Relaxed crystal structures

Lu15W8MoO48 (P1), relaxed in r2SCAN:
{"group": "P1", "cell": {"a": 7.513, "b": 10.511, "c": 11.194, "alpha": 89.67, "beta": 104.41, "gamma": 90.13}, "sites": [["Mo", "1a", 0.2699, 0.1506, 0.9022], ["Lu", "1a", 0.0018, 0.0933, 0.248], ["Lu", "1a", 0.0043, 0.5909, 0.2482], ["Lu", "1a", -0.0013, 0.4077, 0.7512], ["Lu", "1a", -0.0037, 0.907, 0.749], ["Lu", "1a", 0.5016, 0.1233, 0.2495], ["Lu", "1a", 0.5012, 0.6218, 0.2487], ["Lu", "1a", 0.4955, 0.3769, 0.7541], ["Lu", "1a", 0.5023, 0.8766, 0.7502], ["Lu", "1a", 0.2911, 0.6603, 0.9204], ["Lu", "1a", 0.7059, 0.1589, 0.5792], ["Lu", "1a", 0.7037, 0.6572, 0.5778], ["Lu", "1a", 0.71, 0.343, 0.0817], ["Lu", "1a", 0.7093, 0.8401, 0.08], ["Lu", "1a", 0.2993, 0.3439, 0.4204], ["Lu", "1a", 0.2946, 0.8397, 0.4177], ["W", "1a", 0.2226, 0.1198, 0.6089], ["W", "1a", 0.2213, 0.621, 0.6133], ["W", "1a", 0.7704, 0.1213, 0.8877], ["W", "1a", 0.7752, 0.6194, 0.886], ["W", "1a", 0.7813, 0.379, 0.3877], ["W", "1a", 0.7784, 0.8791, 0.3858], ["W", "1a", 0.2304, 0.3781, 0.1139], ["W", "1a", 0.2238, 0.8846, 0.1105], ["O", "1a", 0.0097, 0.0775, 0.8809], ["O", "1a", 0.0097, 0.5691, 0.8854], ["O", "1a", 0.9897, 0.0703, 0.6146], ["O", "1a", 0.987, 0.5704, 0.6148], ["O", "1a", 0.9929, 0.4275, 0.1139], ["O", "1a", 0.9887, 0.9312, 0.1134], ["O", "1a", 0.0152, 0.4297, 0.3883], ["O", "1a", 0.0123, 0.9307, 0.3845], ["O", "1a", 0.1344, 0.1736, 0.4489], ["O", "1a", 0.1331, 0.672, 0.45], ["O", "1a", 0.8656, 0.1733, 0.0487], ["O", "1a", 0.8666, 0.6705, 0.0489], ["O", "1a", 0.8699, 0.3272, 0.552], ["O", "1a", 0.8669, 0.8267, 0.549], ["O", "1a", 0.1504, 0.3233, 0.9519], ["O", "1a", 0.1319, 0.8314, 0.9479], ["O", "1a", 0.2117, 0.2414, 0.2315], ["O", "1a", 0.2097, 0.7442, 0.227], ["O", "1a", 0.7961, 0.2417, 0.2743], ["O", "1a", 0.7912, 0.7421, 0.2708], ["O", "1a", 0.7802, 0.2615, 0.774], ["O", "1a", 0.788, 0.7576, 0.7702], ["O", "1a", 0.2079, 0.254, 0.7321], ["O", "1a", 0.2092, 0.7588, 0.7279], ["O", "1a", 0.2943, 0.0164, 0.7769], ["O", "1a", 0.287, 0.5178, 0.7756], ["O", "1a", 0.7088, 0.0178, 0.7245], ["O", "1a", 0.7067, 0.5175, 0.7263], ["O", "1a", 0.7166, 0.4841, 0.2275], ["O", "1a", 0.7083, 0.9823, 0.2243], ["O", "1a", 0.292, 0.4843, 0.276], ["O", "1a", 0.2941, 0.9824, 0.2722], ["O", "1a", 0.3333, 0.032, 0.0619], ["O", "1a", 0.3455, 0.5241, 0.07], ["O", "1a", 0.6534, 0.0176, 0.4308], ["O", "1a", 0.6515, 0.5163, 0.4305], ["O", "1a", 0.6509, 0.4792, 0.9308], ["O", "1a", 0.6568, 0.9769, 0.9297], ["O", "1a", 0.3469, 0.4811, 0.572], ["O", "1a", 0.3429, 0.9792, 0.5696], ["O", "1a", 0.4381, 0.2276, 0.6058], ["O", "1a", 0.4395, 0.728, 0.6033], ["O", "1a", 0.5443, 0.2194, 0.8987], ["O", "1a", 0.5589, 0.7259, 0.8961], ["O", "1a", 0.5642, 0.2698, 0.3994], ["O", "1a", 0.5604, 0.7709, 0.3952], ["O", "1a", 0.4568, 0.2875, 0.1244], ["O", "1a", 0.44, 0.7786, 0.1031]]}

Lu15W8MoO48 (P1), relaxed in HSEsol:
{"group": "P1", "cell": {"a": 7.46, "b": 10.443, "c": 11.117, "alpha": 89.65, "beta": 104.46, "gamma": 90.13}, "sites": [["Mo", "1a", 0.2701, 0.1513, 0.9017], ["Lu", "1a", 0.002, 0.093, 0.2483], ["Lu", "1a", 0.0044, 0.5907, 0.2483], ["Lu", "1a", -0.0012, 0.408, 0.7513], ["Lu", "1a", -0.0033, 0.9074, 0.749], ["Lu", "1a", 0.5015, 0.1233, 0.2495], ["Lu", "1a", 0.5012, 0.6219, 0.2489], ["Lu", "1a", 0.4954, 0.3769, 0.7543], ["Lu", "1a", 0.5019, 0.8767, 0.7502], ["Lu", "1a", 0.2912, 0.6603, 0.9206], ["Lu", "1a", 0.7058, 0.159, 0.579], ["Lu", "1a", 0.7036, 0.657, 0.5777], ["Lu", "1a", 0.7098, 0.3429, 0.0813], ["Lu", "1a", 0.7094, 0.84, 0.0798], ["Lu", "1a", 0.2993, 0.3438, 0.4208], ["Lu", "1a", 0.2946, 0.8398, 0.418], ["W", "1a", 0.2229, 0.1199, 0.6096], ["W", "1a", 0.2214, 0.6211, 0.6134], ["W", "1a", 0.7705, 0.1213, 0.8874], ["W", "1a", 0.7752, 0.6196, 0.8859], ["W", "1a", 0.781, 0.3789, 0.3873], ["W", "1a", 0.7782, 0.879, 0.3857], ["W", "1a", 0.2306, 0.378, 0.1144], ["W", "1a", 0.224, 0.8848, 0.1104], ["O", "1a", 0.0093, 0.078, 0.8809], ["O", "1a", 0.0097, 0.5695, 0.8857], ["O", "1a", 0.9897, 0.0708, 0.6146], ["O", "1a", 0.9871, 0.5707, 0.6146], ["O", "1a", 0.9929, 0.427, 0.1137], ["O", "1a", 0.9889, 0.9307, 0.1133], ["O", "1a", 0.0151, 0.4293, 0.3887], ["O", "1a", 0.0122, 0.9302, 0.3849], ["O", "1a", 0.1344, 0.1731, 0.4495], ["O", "1a", 0.133, 0.6717, 0.4502], ["O", "1a", 0.8658, 0.1728, 0.0483], ["O", "1a", 0.8668, 0.6702, 0.0488], ["O", "1a", 0.8697, 0.3277, 0.5518], ["O", "1a", 0.8669, 0.827, 0.5489], ["O", "1a", 0.1511, 0.3232, 0.9526], ["O", "1a", 0.1318, 0.8318, 0.948], ["O", "1a", 0.2125, 0.2418, 0.232], ["O", "1a", 0.2109, 0.7446, 0.2271], ["O", "1a", 0.7953, 0.2419, 0.2741], ["O", "1a", 0.7902, 0.7423, 0.2707], ["O", "1a", 0.7791, 0.2613, 0.7739], ["O", "1a", 0.7871, 0.7574, 0.7701], ["O", "1a", 0.2089, 0.254, 0.7324], ["O", "1a", 0.2103, 0.7585, 0.7281], ["O", "1a", 0.2933, 0.0166, 0.7759], ["O", "1a", 0.286, 0.5183, 0.7747], ["O", "1a", 0.7095, 0.0185, 0.7257], ["O", "1a", 0.7078, 0.5177, 0.7273], ["O", "1a", 0.7176, 0.4837, 0.2283], ["O", "1a", 0.7093, 0.9819, 0.2252], ["O", "1a", 0.291, 0.484, 0.2753], ["O", "1a", 0.2931, 0.9823, 0.2714], ["O", "1a", 0.3328, 0.0317, 0.0621], ["O", "1a", 0.3458, 0.5236, 0.0706], ["O", "1a", 0.6527, 0.0169, 0.4304], ["O", "1a", 0.6504, 0.5155, 0.43], ["O", "1a", 0.6498, 0.4803, 0.9306], ["O", "1a", 0.6562, 0.9778, 0.9295], ["O", "1a", 0.348, 0.4821, 0.5725], ["O", "1a", 0.3442, 0.9802, 0.5699], ["O", "1a", 0.4369, 0.2281, 0.6055], ["O", "1a", 0.4383, 0.7283, 0.6029], ["O", "1a", 0.5453, 0.2195, 0.8991], ["O", "1a", 0.5602, 0.7263, 0.8967], ["O", "1a", 0.5653, 0.2696, 0.3997], ["O", "1a", 0.5616, 0.7707, 0.3957], ["O", "1a", 0.4563, 0.2878, 0.1249], ["O", "1a", 0.4388, 0.7786, 0.1027]]}

Lu15W8TcO48 (P1), relaxed in r2SCAN:
{"group": "P1", "cell": {"a": 7.508, "b": 10.503, "c": 11.191, "alpha": 89.71, "beta": 104.37, "gamma": 90.07}, "sites": [["Tc", "1a", 0.2668, 0.1504, 0.9], ["Lu", "1a", 0.002, 0.0934, 0.247], ["Lu", "1a", 0.0048, 0.5913, 0.2477], ["Lu", "1a", -0.0014, 0.4066, 0.7512], ["Lu", "1a", -0.0049, 0.907, 0.7492], ["Lu", "1a", 0.5015, 0.1232, 0.2495], ["Lu", "1a", 0.5016, 0.6225, 0.2487], ["Lu", "1a", 0.4952, 0.3756, 0.7547], ["Lu", "1a", 0.5024, 0.8766, 0.7517], ["Lu", "1a", 0.2901, 0.66, 0.92], ["Lu", "1a", 0.7066, 0.1595, 0.5796], ["Lu", "1a", 0.7034, 0.6571, 0.5779], ["Lu", "1a", 0.71, 0.3424, 0.0812], ["Lu", "1a", 0.7097, 0.8399, 0.0799], ["Lu", "1a", 0.3008, 0.3447, 0.4205], ["Lu", "1a", 0.2943, 0.8401, 0.4177], ["W", "1a", 0.2211, 0.1214, 0.6079], ["W", "1a", 0.2214, 0.6212, 0.6134], ["W", "1a", 0.7704, 0.121, 0.8877], ["W", "1a", 0.7747, 0.6186, 0.8858], ["W", "1a", 0.7821, 0.3793, 0.3872], ["W", "1a", 0.7783, 0.8794, 0.3859], ["W", "1a", 0.2321, 0.3778, 0.1146], ["W", "1a", 0.2236, 0.8854, 0.1094], ["O", "1a", 0.0097, 0.0796, 0.879], ["O", "1a", 0.0096, 0.5675, 0.8855], ["O", "1a", 0.9901, 0.0698, 0.6149], ["O", "1a", 0.9871, 0.5704, 0.6152], ["O", "1a", 0.9938, 0.4269, 0.1121], ["O", "1a", 0.9882, 0.9306, 0.1144], ["O", "1a", 0.016, 0.4301, 0.3879], ["O", "1a", 0.012, 0.9316, 0.3846], ["O", "1a", 0.134, 0.1749, 0.4489], ["O", "1a", 0.1332, 0.6724, 0.4502], ["O", "1a", 0.8665, 0.1736, 0.0488], ["O", "1a", 0.8668, 0.67, 0.0488], ["O", "1a", 0.8711, 0.3273, 0.5517], ["O", "1a", 0.8668, 0.8267, 0.5491], ["O", "1a", 0.1559, 0.3186, 0.9523], ["O", "1a", 0.1308, 0.8316, 0.9475], ["O", "1a", 0.2123, 0.2421, 0.2325], ["O", "1a", 0.2099, 0.7446, 0.2274], ["O", "1a", 0.7971, 0.2417, 0.2741], ["O", "1a", 0.7914, 0.742, 0.2711], ["O", "1a", 0.7799, 0.2625, 0.7737], ["O", "1a", 0.7877, 0.7575, 0.7706], ["O", "1a", 0.209, 0.2541, 0.7309], ["O", "1a", 0.209, 0.7594, 0.7283], ["O", "1a", 0.2942, 0.0179, 0.7819], ["O", "1a", 0.287, 0.5178, 0.7755], ["O", "1a", 0.7082, 0.0175, 0.7243], ["O", "1a", 0.706, 0.5175, 0.7263], ["O", "1a", 0.7173, 0.4842, 0.2272], ["O", "1a", 0.7074, 0.982, 0.2242], ["O", "1a", 0.2928, 0.4846, 0.2758], ["O", "1a", 0.294, 0.983, 0.2721], ["O", "1a", 0.3274, 0.0349, 0.0607], ["O", "1a", 0.3454, 0.524, 0.0698], ["O", "1a", 0.6527, 0.0177, 0.4312], ["O", "1a", 0.6516, 0.5165, 0.4302], ["O", "1a", 0.6505, 0.4787, 0.9309], ["O", "1a", 0.6584, 0.9752, 0.9297], ["O", "1a", 0.3473, 0.4814, 0.5721], ["O", "1a", 0.34, 0.9786, 0.5725], ["O", "1a", 0.4387, 0.2274, 0.6046], ["O", "1a", 0.4395, 0.7284, 0.6036], ["O", "1a", 0.5429, 0.2187, 0.8988], ["O", "1a", 0.5583, 0.7249, 0.8964], ["O", "1a", 0.5653, 0.2701, 0.3992], ["O", "1a", 0.5602, 0.7711, 0.3954], ["O", "1a", 0.4579, 0.288, 0.126], ["O", "1a", 0.4396, 0.7794, 0.1028]]}

Lu15W8TcO48 (P2), relaxed in r2SCAN:
{"group": "P2", "cell": {"a": 7.495, "b": 10.471, "c": 11.2, "beta": 104.88}, "sites": [["Tc", "1c", 0.5, 0.1163, 0], ["Lu", "1a", 0, 0.0946, 0], ["Lu", "1a", 0, 0.5916, 0], ["Lu", "1b", 0, 0.4087, 0.5], ["Lu", "1b", 0, 0.9089, 0.5], ["Lu", "1c", 0.5, 0.6173, 0], ["Lu", "1d", 0.5, 0.3809, 0.5], ["Lu", "1d", 0.5, 0.8813, 0.5], ["Lu", "2e", 0.3012, 0.1533, 0.675], ["Lu", "2e", 0.2987, 0.6561, 0.6721], ["Lu", "2e", 0.3045, 0.3415, 0.1699], ["Lu", "2e", 0.3018, 0.8472, 0.1709], ["W", "2e", 0.2192, 0.1242, 0.3625], ["W", "2e", 0.22, 0.6235, 0.3612], ["W", "2e", 0.2189, 0.3753, 0.8624], ["W", "2e", 0.222, 0.8781, 0.8632], ["O", "2e", 0.0148, 0.0697, 0.6397], ["O", "2e", 0.0145, 0.5703, 0.6398], ["O", "2e", 0.0149, 0.427, 0.1375], ["O", "2e", 0.0126, 0.9311, 0.1357], ["O", "2e", 0.1311, 0.177, 0.2001], ["O", "2e", 0.1318, 0.6772, 0.1986], ["O", "2e", 0.1356, 0.3235, 0.6988], ["O", "2e", 0.1365, 0.8294, 0.6993], ["O", "2e", 0.2147, 0.2427, 0.9824], ["O", "2e", 0.2112, 0.7465, 0.9811], ["O", "2e", 0.2108, 0.2581, 0.4789], ["O", "2e", 0.2095, 0.758, 0.479], ["O", "2e", 0.287, 0.0174, 0.5237], ["O", "2e", 0.2875, 0.5177, 0.5232], ["O", "2e", 0.2843, 0.4851, 0.022], ["O", "2e", 0.2899, 0.9931, 0.02], ["O", "2e", 0.3703, 0.0109, 0.8283], ["O", "2e", 0.3589, 0.5072, 0.8186], ["O", "2e", 0.3488, 0.4858, 0.3187], ["O", "2e", 0.3509, 0.9871, 0.32], ["O", "2e", 0.4411, 0.2325, 0.3525], ["O", "2e", 0.4393, 0.7324, 0.3533], ["O", "2e", 0.4351, 0.257, 0.8599], ["O", "2e", 0.4391, 0.7645, 0.8538]]}

Lu15TaW7TcO48 (P1), relaxed in r2SCAN:
{"group": "P1", "cell": {"a": 7.51, "b": 10.516, "c": 11.192, "alpha": 89.49, "beta": 104.32, "gamma": 90.2}, "sites": [["Tc", "1a", 0.2671, 0.1494, 0.8982], ["Lu", "1a", -0.0004, 0.0952, 0.2445], ["Lu", "1a", 0.0043, 0.5915, 0.2479], ["Lu", "1a", -0.0062, 0.4071, 0.7507], ["Lu", "1a", -0.0066, 0.907, 0.7489], ["Lu", "1a", 0.5038, 0.1244, 0.2509], ["Lu", "1a", 0.5035, 0.6224, 0.2487], ["Lu", "1a", 0.4962, 0.3761, 0.7559], ["Lu", "1a", 0.5058, 0.8759, 0.7527], ["Lu", "1a", 0.2886, 0.6597, 0.9192], ["Lu", "1a", 0.7068, 0.1588, 0.5815], ["Lu", "1a", 0.7029, 0.6574, 0.5776], ["Lu", "1a", 0.7112, 0.3422, 0.0827], ["Lu", "1a", 0.7091, 0.8405, 0.079], ["Lu", "1a", 0.301, 0.3458, 0.421], ["Lu", "1a", 0.294, 0.8395, 0.4167], ["W", "1a", 0.221, 0.1192, 0.6059], ["W", "1a", 0.2215, 0.621, 0.6138], ["Ta", "1a", 0.7687, 0.1206, 0.889], ["W", "1a", 0.7746, 0.6181, 0.8864], ["W", "1a", 0.7825, 0.3793, 0.3886], ["W", "1a", 0.7786, 0.8796, 0.3853], ["W", "1a", 0.2329, 0.3783, 0.1154], ["W", "1a", 0.224, 0.8857, 0.1091], ["O", "1a", 0.0189, 0.0768, 0.8769], ["O", "1a", 0.0094, 0.5661, 0.886], ["O", "1a", 0.99, 0.0694, 0.6132], ["O", "1a", 0.9865, 0.5704, 0.6146], ["O", "1a", 0.9952, 0.428, 0.112], ["O", "1a", 0.9891, 0.9311, 0.1119], ["O", "1a", 0.0162, 0.4302, 0.3881], ["O", "1a", 0.0121, 0.9317, 0.3827], ["O", "1a", 0.1355, 0.1744, 0.4476], ["O", "1a", 0.1343, 0.6719, 0.4497], ["O", "1a", 0.8657, 0.1748, 0.054], ["O", "1a", 0.8668, 0.6703, 0.0487], ["O", "1a", 0.8734, 0.3267, 0.5522], ["O", "1a", 0.8671, 0.8262, 0.5479], ["O", "1a", 0.1579, 0.3136, 0.9543], ["O", "1a", 0.1326, 0.8317, 0.9475], ["O", "1a", 0.213, 0.2432, 0.2334], ["O", "1a", 0.2081, 0.7455, 0.2254], ["O", "1a", 0.7964, 0.2417, 0.277], ["O", "1a", 0.7916, 0.7418, 0.2716], ["O", "1a", 0.7748, 0.2648, 0.7715], ["O", "1a", 0.7884, 0.7563, 0.7707], ["O", "1a", 0.2038, 0.25, 0.7354], ["O", "1a", 0.2089, 0.7586, 0.7279], ["O", "1a", 0.2967, 0.0185, 0.7807], ["O", "1a", 0.2857, 0.5172, 0.7756], ["O", "1a", 0.711, 0.0138, 0.7219], ["O", "1a", 0.705, 0.5182, 0.7262], ["O", "1a", 0.7188, 0.4847, 0.2282], ["O", "1a", 0.7069, 0.9822, 0.2238], ["O", "1a", 0.2934, 0.4854, 0.2763], ["O", "1a", 0.2953, 0.983, 0.2689], ["O", "1a", 0.3294, 0.0379, 0.0567], ["O", "1a", 0.3455, 0.5241, 0.0697], ["O", "1a", 0.6529, 0.0173, 0.4313], ["O", "1a", 0.6511, 0.5158, 0.4311], ["O", "1a", 0.6522, 0.4773, 0.9314], ["O", "1a", 0.6511, 0.9714, 0.9296], ["O", "1a", 0.3469, 0.4807, 0.573], ["O", "1a", 0.3382, 0.9771, 0.5712], ["O", "1a", 0.4352, 0.2269, 0.6078], ["O", "1a", 0.4392, 0.728, 0.6031], ["O", "1a", 0.531, 0.2202, 0.9027], ["O", "1a", 0.5574, 0.7218, 0.8956], ["O", "1a", 0.565, 0.2697, 0.4019], ["O", "1a", 0.5591, 0.771, 0.3944], ["O", "1a", 0.4596, 0.2904, 0.1294], ["O", "1a", 0.4392, 0.7804, 0.1028]]}

Lu15RuW8O48 (P2), relaxed in r2SCAN:
{"group": "P2", "cell": {"a": 7.532, "b": 10.515, "c": 11.189, "beta": 104.65}, "sites": [["Ru", "1c", 0.5, 0.1165, 0], ["Lu", "1a", 0, 0.0932, 0], ["Lu", "1a", 0, 0.5924, 0], ["Lu", "1b", 0, 0.4083, 0.5], ["Lu", "1b", 0, 0.908, 0.5], ["Lu", "1c", 0.5, 0.6192, 0], ["Lu", "1d", 0.5, 0.3802, 0.5], ["Lu", "1d", 0.5, 0.8804, 0.5], ["Lu", "2e", 0.2969, 0.1576, 0.6722], ["Lu", "2e", 0.2968, 0.657, 0.6714], ["Lu", "2e", 0.2986, 0.3413, 0.1702], ["Lu", "2e", 0.2982, 0.8425, 0.1717], ["W", "2e", 0.2212, 0.1224, 0.3632], ["W", "2e", 0.2213, 0.622, 0.3628], ["W", "2e", 0.2188, 0.3783, 0.8633], ["W", "2e", 0.2198, 0.8772, 0.8621], ["O", "2e", 0.0118, 0.0705, 0.6366], ["O", "2e", 0.012, 0.5705, 0.6367], ["O", "2e", 0.0141, 0.4312, 0.1383], ["O", "2e", 0.0124, 0.9295, 0.1356], ["O", "2e", 0.1331, 0.1741, 0.2003], ["O", "2e", 0.1328, 0.6749, 0.2001], ["O", "2e", 0.1344, 0.3262, 0.6999], ["O", "2e", 0.1317, 0.8256, 0.6994], ["O", "2e", 0.202, 0.245, 0.9786], ["O", "2e", 0.2103, 0.7428, 0.9798], ["O", "2e", 0.2107, 0.2585, 0.4788], ["O", "2e", 0.2105, 0.7582, 0.4791], ["O", "2e", 0.2891, 0.018, 0.5245], ["O", "2e", 0.289, 0.5176, 0.5241], ["O", "2e", 0.2876, 0.4834, 0.0239], ["O", "2e", 0.2911, 0.9838, 0.0238], ["O", "2e", 0.3471, 0.0147, 0.8187], ["O", "2e", 0.3505, 0.5149, 0.8196], ["O", "2e", 0.3483, 0.484, 0.3191], ["O", "2e", 0.3486, 0.9841, 0.3197], ["O", "2e", 0.4405, 0.2303, 0.3532], ["O", "2e", 0.4399, 0.7299, 0.3539], ["O", "2e", 0.4386, 0.2679, 0.8583], ["O", "2e", 0.4389, 0.7696, 0.8539]]}

Lu14RhHfW8O48 (P2), relaxed in r2SCAN:
{"group": "P2", "cell": {"a": 7.52, "b": 10.493, "c": 11.144, "beta": 104.54}, "sites": [["Rh", "1c", 0.5, 0.1177, 0], ["Hf", "1a", 0, 0.0894, 0], ["Lu", "1a", 0, 0.5924, 0], ["Lu", "1b", 0, 0.4084, 0.5], ["Lu", "1b", 0, 0.9075, 0.5], ["Lu", "1c", 0.5, 0.6178, 0], ["Lu", "1d", 0.5, 0.3796, 0.5], ["Lu", "1d", 0.5, 0.8792, 0.5], ["Lu", "2e", 0.2971, 0.158, 0.6742], ["Lu", "2e", 0.2943, 0.6582, 0.671], ["Lu", "2e", 0.2976, 0.3367, 0.1676], ["Lu", "2e", 0.2974, 0.8452, 0.1699], ["W", "2e", 0.221, 0.121, 0.3632], ["W", "2e", 0.2231, 0.6216, 0.3617], ["W", "2e", 0.2163, 0.378, 0.8618], ["W", "2e", 0.2223, 0.8792, 0.8625], ["O", "2e", 0.0132, 0.0705, 0.6379], ["O", "2e", 0.0106, 0.5717, 0.6362], ["O", "2e", 0.0172, 0.4316, 0.1389], ["O", "2e", 0.0141, 0.9357, 0.1335], ["O", "2e", 0.1329, 0.1674, 0.1955], ["O", "2e", 0.1336, 0.6764, 0.1991], ["O", "2e", 0.1283, 0.3261, 0.6977], ["O", "2e", 0.1253, 0.8262, 0.7013], ["O", "2e", 0.1863, 0.2417, 0.9768], ["O", "2e", 0.2113, 0.7438, 0.9801], ["O", "2e", 0.2123, 0.2577, 0.4793], ["O", "2e", 0.2116, 0.7589, 0.4799], ["O", "2e", 0.2881, 0.0184, 0.524], ["O", "2e", 0.2902, 0.5175, 0.5246], ["O", "2e", 0.2889, 0.4805, 0.0236], ["O", "2e", 0.2708, 0.9912, 0.0199], ["O", "2e", 0.3565, 0.0091, 0.8175], ["O", "2e", 0.3448, 0.5166, 0.8184], ["O", "2e", 0.3469, 0.4822, 0.3177], ["O", "2e", 0.3496, 0.9829, 0.3208], ["O", "2e", 0.4382, 0.2291, 0.3511], ["O", "2e", 0.4405, 0.7291, 0.3535], ["O", "2e", 0.4296, 0.2701, 0.8559], ["O", "2e", 0.4394, 0.7698, 0.8547]]}

CaLu14W8TcO48 (P1), relaxed in r2SCAN:
{"group": "P1", "cell": {"a": 7.502, "b": 10.543, "c": 11.166, "alpha": 89.63, "beta": 104.02, "gamma": 90.14}, "sites": [["Tc", "1a", 0.2669, 0.148, 0.8983], ["Lu", "1a", 0.0012, 0.0938, 0.2471], ["Lu", "1a", 0.0046, 0.5921, 0.2478], ["Lu", "1a", -0.0029, 0.4114, 0.7505], ["Lu", "1a", -0.0051, 0.9047, 0.7485], ["Lu", "1a", 0.5038, 0.1244, 0.2497], ["Lu", "1a", 0.5035, 0.6223, 0.2484], ["Ca", "1a", 0.4931, 0.3758, 0.7553], ["Lu", "1a", 0.5034, 0.8739, 0.7517], ["Lu", "1a", 0.2884, 0.6595, 0.9181], ["Lu", "1a", 0.7061, 0.1598, 0.5804], ["Lu", "1a", 0.7037, 0.6566, 0.5785], ["Lu", "1a", 0.7126, 0.3439, 0.0819], ["Lu", "1a", 0.712, 0.8386, 0.0803], ["Lu", "1a", 0.2996, 0.344, 0.4216], ["Lu", "1a", 0.2927, 0.8387, 0.4169], ["W", "1a", 0.2197, 0.1183, 0.6055], ["W", "1a", 0.2217, 0.6204, 0.6126], ["W", "1a", 0.7677, 0.1212, 0.8874], ["W", "1a", 0.7739, 0.6174, 0.8861], ["W", "1a", 0.7821, 0.3795, 0.388], ["W", "1a", 0.777, 0.8798, 0.3856], ["W", "1a", 0.2351, 0.3785, 0.1159], ["W", "1a", 0.2252, 0.8852, 0.1099], ["O", "1a", 0.0132, 0.0754, 0.879], ["O", "1a", 0.0114, 0.5673, 0.889], ["O", "1a", 0.9877, 0.0672, 0.6141], ["O", "1a", 0.9844, 0.5713, 0.6108], ["O", "1a", 0.9965, 0.4263, 0.1122], ["O", "1a", 0.9905, 0.9316, 0.1136], ["O", "1a", 0.0157, 0.4292, 0.3872], ["O", "1a", 0.0112, 0.9315, 0.3828], ["O", "1a", 0.1296, 0.1734, 0.4473], ["O", "1a", 0.1319, 0.6736, 0.448], ["O", "1a", 0.8682, 0.1736, 0.0468], ["O", "1a", 0.8689, 0.6714, 0.0497], ["O", "1a", 0.871, 0.3274, 0.5524], ["O", "1a", 0.8646, 0.8268, 0.548], ["O", "1a", 0.1602, 0.3132, 0.9545], ["O", "1a", 0.1341, 0.8321, 0.9481], ["O", "1a", 0.2136, 0.2421, 0.2329], ["O", "1a", 0.2086, 0.7452, 0.2251], ["O", "1a", 0.7972, 0.2423, 0.2736], ["O", "1a", 0.7914, 0.7424, 0.2708], ["O", "1a", 0.7819, 0.2582, 0.7767], ["O", "1a", 0.787, 0.7591, 0.7706], ["O", "1a", 0.1994, 0.245, 0.7364], ["O", "1a", 0.2092, 0.7608, 0.7277], ["O", "1a", 0.2953, 0.0153, 0.783], ["O", "1a", 0.2755, 0.5205, 0.7715], ["O", "1a", 0.7064, 0.0191, 0.7251], ["O", "1a", 0.716, 0.5199, 0.7292], ["O", "1a", 0.719, 0.4846, 0.227], ["O", "1a", 0.7082, 0.9828, 0.2237], ["O", "1a", 0.2948, 0.484, 0.2763], ["O", "1a", 0.296, 0.9828, 0.2694], ["O", "1a", 0.3313, 0.0372, 0.057], ["O", "1a", 0.3462, 0.524, 0.0695], ["O", "1a", 0.6518, 0.018, 0.4314], ["O", "1a", 0.6524, 0.5165, 0.4299], ["O", "1a", 0.6522, 0.4817, 0.9358], ["O", "1a", 0.6629, 0.9735, 0.9301], ["O", "1a", 0.346, 0.4851, 0.567], ["O", "1a", 0.3354, 0.975, 0.5721], ["O", "1a", 0.4308, 0.2224, 0.6025], ["O", "1a", 0.4392, 0.7288, 0.6024], ["O", "1a", 0.5374, 0.2081, 0.9037], ["O", "1a", 0.5583, 0.7247, 0.8972], ["O", "1a", 0.5658, 0.2702, 0.4002], ["O", "1a", 0.5588, 0.7715, 0.3936], ["O", "1a", 0.4607, 0.2896, 0.1274], ["O", "1a", 0.4409, 0.7811, 0.1038]]}
